Relaxed structures: Ba2Ti5O9

In Ba2Ti5O9, one Ba atom in 4 was replaced by Sr or La. All runs used one cell of 32 atoms, in which the atoms and the lattice relaxed.

Ba2Ti5O9 (P4/mmm), relaxed in r2SCAN+SOC:
{"group": "P4/mmm", "cell": {"a": 4.003, "c": 12.26}, "sites": [["Ba", "2g", 0, 0, 0.1641], ["O", "1b", 0, 0, 0.5], ["O", "2f", 0, 0.5, 0], ["O", "2h", 0.5, 0.5, 0.1631], ["O", "4i", 0, 0.5, 0.3326], ["Ti", "1c", 0.5, 0.5, 0], ["Ti", "2e", 0, 0.5, 0.5], ["Ti", "2h", 0.5, 0.5, 0.3219]]}

Sr substituting for Ba in Ba2Ti5O9 (P4/mmm), 1 in 4, relaxed in r2SCAN:
{"group": "I4mm", "cell": {"a": 5.644, "c": 24.418}, "sites": [["Ba", "2a", 0, 0, 0.4184], ["Ba", "2a", 0, 0, 0.5825], ["Ba", "2a", 0, 0, 0.9186], ["O", "2a", 0, 0, 0.2496], ["O", "2a", 0, 0, 0.7491], ["O", "4b", 0, 0.5, 0.0815], ["O", "4b", 0, 0.5, 0.4189], ["O", "8c", 0.248, 0.248, 0.0015], ["O", "8c", 0.248, 0.248, 0.165], ["O", "8c", 0.25, 0.25, 0.3337], ["Sr", "2a", 0, 0, 0.0815], ["Ti", "4b", 0, 0.5, 0.0011], ["Ti", "4b", 0, 0.5, 0.1604], ["Ti", "4b", 0, 0.5, 0.339], ["Ti", "8c", 0.2499, 0.2499, 0.2495]]}

Sr substituting for Ba in Ba2Ti5O9 (P4/mmm), 1 in 4, relaxed in PBEsol:
{"group": "I4mm", "cell": {"a": 5.616, "c": 24.223}, "sites": [["Ba", "2a", 0, 0, 0.4184], ["Ba", "2a", 0, 0, 0.5823], ["Ba", "2a", 0, 0, 0.9185], ["O", "2a", 0, 0, 0.2497], ["O", "2a", 0, 0, 0.7492], ["O", "4b", 0, 0.5, 0.0817], ["O", "4b", 0, 0.5, 0.4187], ["O", "8c", 0.2481, 0.2481, 0.0014], ["O", "8c", 0.2482, 0.2482, 0.1648], ["O", "8c", 0.25, 0.25, 0.334], ["Sr", "2a", 0, 0, 0.0813], ["Ti", "4b", 0, 0.5, 0.0009], ["Ti", "4b", 0, 0.5, 0.1607], ["Ti", "4b", 0, 0.5, 0.3387], ["Ti", "8c", 0.2499, 0.2499, 0.2495]]}

Sr substituting for Ba in Ba2Ti5O9 (P4/mmm), 1 in 4, relaxed in r2SCAN+SOC:
{"group": "I4mm", "cell": {"a": 5.644, "c": 24.42}, "sites": [["Ba", "2a", 0, 0, 0.4184], ["Ba", "2a", 0, 0, 0.5825], ["Ba", "2a", 0, 0, 0.9186], ["O", "2a", 0, 0, 0.2496], ["O", "2a", 0, 0, 0.7491], ["O", "4b", 0, 0.5, 0.0815], ["O", "4b", 0, 0.5, 0.4189], ["O", "8c", 0.248, 0.248, 0.0015], ["O", "8c", 0.248, 0.248, 0.165], ["O", "8c", 0.25, 0.25, 0.3337], ["Sr", "2a", 0, 0, 0.0814], ["Ti", "4b", 0, 0.5, 0.0011], ["Ti", "4b", 0, 0.5, 0.1604], ["Ti", "4b", 0, 0.5, 0.339], ["Ti", "8c", 0.2499, 0.2499, 0.2495]]}

La substituting for Ba in Ba2Ti5O9 (P4/mmm), 1 in 4, relaxed in r2SCAN:
{"group": "I4mm", "cell": {"a": 5.656, "c": 24.235}, "sites": [["Ba", "2a", 0, 0, 0.4166], ["Ba", "2a", 0, 0, 0.5834], ["Ba", "2a", 0, 0, 0.9165], ["La", "2a", 0, 0, 0.082], ["O", "2a", 0, 0, 0.2493], ["O", "2a", 0, 0, 0.7479], ["O", "4b", 0, 0.5, 0.0815], ["O", "4b", 0, 0.5, 0.4202], ["O", "8c", 0.2439, 0.2439, 0.0038], ["O", "8c", 0.2443, 0.2443, 0.1629], ["O", "8c", 0.25, 0.25, 0.3342], ["Ti", "4b", 0, 0.5, 0.0005], ["Ti", "4b", 0, 0.5, 0.1623], ["Ti", "4b", 0, 0.5, 0.3371], ["Ti", "8c", 0.2498, 0.2498, 0.2493]]}

La substituting for Ba in Ba2Ti5O9 (P4/mmm), 1 in 4, relaxed in PBEsol:
{"group": "I4mm", "cell": {"a": 5.624, "c": 24.047}, "sites": [["Ba", "2a", 0, 0, 0.4166], ["Ba", "2a", 0, 0, 0.5833], ["Ba", "2a", 0, 0, 0.9166], ["La", "2a", 0, 0, 0.0818], ["O", "2a", 0, 0, 0.2494], ["O", "2a", 0, 0, 0.7479], ["O", "4b", 0, 0.5, 0.0817], ["O", "4b", 0, 0.5, 0.4199], ["O", "8c", 0.2438, 0.2438, 0.0038], ["O", "8c", 0.2443, 0.2443, 0.1628], ["O", "8c", 0.2499, 0.2499, 0.3345], ["Ti", "4b", 0, 0.5, 0.0005], ["Ti", "4b", 0, 0.5, 0.1623], ["Ti", "4b", 0, 0.5, 0.337], ["Ti", "8c", 0.2498, 0.2498, 0.2493]]}

La substituting for Ba in Ba2Ti5O9 (P4/mmm), 1 in 4, relaxed in r2SCAN+SOC:
{"group": "I4mm", "cell": {"a": 5.655, "c": 24.24}, "sites": [["Ba", "2a", 0, 0, 0.4167], ["Ba", "2a", 0, 0, 0.5834], ["Ba", "2a", 0, 0, 0.9166], ["La", "2a", 0, 0, 0.0819], ["O", "2a", 0, 0, 0.2493], ["O", "2a", 0, 0, 0.7479], ["O", "4b", 0, 0.5, 0.0815], ["O", "4b", 0, 0.5, 0.4202], ["O", "8c", 0.2439, 0.2439, 0.0038], ["O", "8c", 0.2443, 0.2443, 0.1629], ["O", "8c", 0.25, 0.25, 0.3342], ["Ti", "4b", 0, 0.5, 0.0005], ["Ti", "4b", 0, 0.5, 0.1622], ["Ti", "4b", 0, 0.5, 0.3371], ["Ti", "8c", 0.2498, 0.2498, 0.2493]]}
